Relaxed crystal structures

Ba3Mn2Sc2Si2O5 (I4/mmm), relaxed in r2SCAN:
{"group": "I4/mmm", "cell": {"a": 4.186, "c": 28.616}, "sites": [["Ba", "2b", 0, 0, 0.5], ["Ba", "4e", 0, 0, 0.362], ["Sc", "4e", 0, 0, 0.069], ["Mn", "4d", 0, 0.5, 0.25], ["Si", "4e", 0, 0, 0.2063], ["O", "8g", 0, 0.5, 0.0785], ["O", "2a", 0, 0, 0]]}

Ba3Fe2Sc2As2O5 (I4/mmm), relaxed in r2SCAN:
{"group": "I4/mmm", "cell": {"a": 4.154, "c": 28.514}, "sites": [["Ba", "2b", 0, 0, 0.5], ["Ba", "4e", 0, 0, 0.3606], ["Sc", "4e", 0, 0, 0.0694], ["Fe", "4d", 0, 0.5, 0.25], ["As", "4e", 0, 0, 0.2027], ["O", "8g", 0, 0.5, 0.0793], ["O", "2a", 0, 0, 0]]}

Ba3Sc2V2As2O5 (I4/mmm), relaxed in r2SCAN:
{"group": "I4/mmm", "cell": {"a": 4.131, "c": 29.462}, "sites": [["Ba", "2b", 0, 0, 0.5], ["Ba", "4e", 0, 0, 0.3645], ["Sc", "4e", 0, 0, 0.0674], ["V", "4d", 0, 0.5, 0.25], ["As", "4e", 0, 0, 0.1986], ["O", "8g", 0, 0.5, 0.0772], ["O", "2a", 0, 0, 0]]}

Ba3Sc2GeV2AsO5 (I4mm), relaxed in r2SCAN:
{"group": "I4mm", "cell": {"a": 4.159, "c": 29.298}, "sites": [["Ba", "2a", 0, 0, 0.5], ["Ba", "2a", 0, 0, 0.3642], ["Ba", "2a", 0, 0, 0.6352], ["Sc", "2a", 0, 0, 0.0674], ["Sc", "2a", 0, 0, 0.9323], ["V", "4b", 0, 0.5, 0.2483], ["As", "2a", 0, 0, 0.1975], ["Ge", "2a", 0, 0, 0.7968], ["O", "4b", 0, 0.5, 0.0767], ["O", "4b", 0, 0.5, 0.9224], ["O", "2a", 0, 0, -0.0002]]}

Ba2CrNb4O9 (Pmmm), relaxed in r2SCAN:
{"group": "Pmmm", "cell": {"a": 4.145, "b": 4.116, "c": 12.142}, "sites": [["Cr", "1b", 0.5, 0, 0], ["Nb", "1e", 0, 0.5, 0], ["O", "1a", 0, 0, 0], ["Nb", "2t", 0.5, 0.5, 0.1587], ["O", "2s", 0.5, 0, 0.1657], ["O", "2r", 0, 0.5, 0.1728], ["Ba", "2q", 0, 0, 0.3285], ["O", "2t", 0.5, 0.5, 0.3371], ["Nb", "1h", 0.5, 0.5, 0.5], ["O", "1d", 0.5, 0, 0.5], ["O", "1g", 0, 0.5, 0.5]]}

Ba4Sc2Cr4HfV2As2O8 (P4/mmm), relaxed in r2SCAN:
{"group": "P4/mmm", "cell": {"a": 4.207, "c": 21.365}, "sites": [["Hf", "1a", 0, 0, 0], ["O", "2f", 0, 0.5, 0], ["O", "2g", 0, 0, 0.0971], ["Ba", "2h", 0.5, 0.5, 0.0994], ["Sc", "2g", 0, 0, 0.1893], ["O", "4i", 0, 0.5, 0.2023], ["Ba", "2h", 0.5, 0.5, 0.2821], ["As", "2g", 0, 0, 0.3655], ["Cr", "4i", 0, 0.5, 0.4313], ["V", "1b", 0, 0, 0.5], ["V", "1d", 0.5, 0.5, 0.5]]}

Ba4Sc2Cr5HfGe2VO8 (P4/mmm), relaxed in r2SCAN:
{"group": "P4/mmm", "cell": {"a": 4.214, "c": 21.511}, "sites": [["Hf", "1a", 0, 0, 0], ["O", "2f", 0, 0.5, 0], ["O", "2g", 0, 0, 0.0963], ["Ba", "2h", 0.5, 0.5, 0.0987], ["Sc", "2g", 0, 0, 0.1878], ["O", "4i", 0, 0.5, 0.2007], ["Ba", "2h", 0.5, 0.5, 0.2801], ["Ge", "2g", 0, 0, 0.3683], ["Cr", "4i", 0, 0.5, 0.4313], ["V", "1b", 0, 0, 0.5], ["Cr", "1d", 0.5, 0.5, 0.5]]}

Ba8Sc2Cr4Hf5V2As2O20 (P4/mmm), relaxed in PBEsol:
{"group": "P4/mmm", "cell": {"a": 4.151, "c": 37.552}, "sites": [["Hf", "1a", 0, 0, 0], ["O", "2f", 0, 0.5, 0], ["O", "2g", 0, 0, 0.0554], ["Ba", "2h", 0.5, 0.5, 0.0554], ["Hf", "2g", 0, 0, 0.1108], ["O", "4i", 0, 0.5, 0.1108], ["O", "2g", 0, 0, 0.1662], ["Ba", "2h", 0.5, 0.5, 0.1663], ["Hf", "2g", 0, 0, 0.2215], ["O", "4i", 0, 0.5, 0.2217], ["O", "2g", 0, 0, 0.2768], ["Ba", "2h", 0.5, 0.5, 0.2782], ["Sc", "2g", 0, 0, 0.3291], ["O", "4i", 0, 0.5, 0.3367], ["Ba", "2h", 0.5, 0.5, 0.3815], ["As", "2g", 0, 0, 0.4288], ["Cr", "4i", 0, 0.5, 0.4651], ["V", "1b", 0, 0, 0.5], ["V", "1d", 0.5, 0.5, 0.5]]}

Ba8Sc2Cr4Hf5V2As2O20 (P4/mmm), relaxed in r2SCAN:
{"group": "P4/mmm", "cell": {"a": 4.191, "c": 38.117}, "sites": [["Hf", "1a", 0, 0, 0], ["O", "2f", 0, 0.5, 0], ["O", "2g", 0, 0, 0.0547], ["Ba", "2h", 0.5, 0.5, 0.0547], ["Hf", "2g", 0, 0, 0.1094], ["O", "4i", 0, 0.5, 0.1094], ["O", "2g", 0, 0, 0.1641], ["Ba", "2h", 0.5, 0.5, 0.1642], ["Hf", "2g", 0, 0, 0.2187], ["O", "4i", 0, 0.5, 0.2189], ["O", "2g", 0, 0, 0.2733], ["Ba", "2h", 0.5, 0.5, 0.2748], ["Sc", "2g", 0, 0, 0.3251], ["O", "4i", 0, 0.5, 0.3326], ["Ba", "2h", 0.5, 0.5, 0.3775], ["As", "2g", 0, 0, 0.4244], ["Cr", "4i", 0, 0.5, 0.4614], ["V", "1b", 0, 0, 0.5], ["V", "1d", 0.5, 0.5, 0.5]]}

Ba8Sc2Cr4Hf5Ge2V2O20 (P4/mmm), relaxed in r2SCAN:
{"group": "P4/mmm", "cell": {"a": 4.196, "c": 38.206}, "sites": [["Hf", "1a", 0, 0, 0], ["O", "2f", 0, 0.5, 0], ["O", "2g", 0, 0, 0.0545], ["Ba", "2h", 0.5, 0.5, 0.0546], ["Hf", "2g", 0, 0, 0.1091], ["O", "4i", 0, 0.5, 0.1091], ["O", "2g", 0, 0, 0.1636], ["Ba", "2h", 0.5, 0.5, 0.1638], ["Hf", "2g", 0, 0, 0.2181], ["O", "4i", 0, 0.5, 0.2183], ["O", "2g", 0, 0, 0.2725], ["Ba", "2h", 0.5, 0.5, 0.274], ["Sc", "2g", 0, 0, 0.3241], ["O", "4i", 0, 0.5, 0.3316], ["Ba", "2h", 0.5, 0.5, 0.3765], ["Ge", "2g", 0, 0, 0.4263], ["Cr", "4i", 0, 0.5, 0.4614], ["V", "1b", 0, 0, 0.5], ["V", "1d", 0.5, 0.5, 0.5]]}
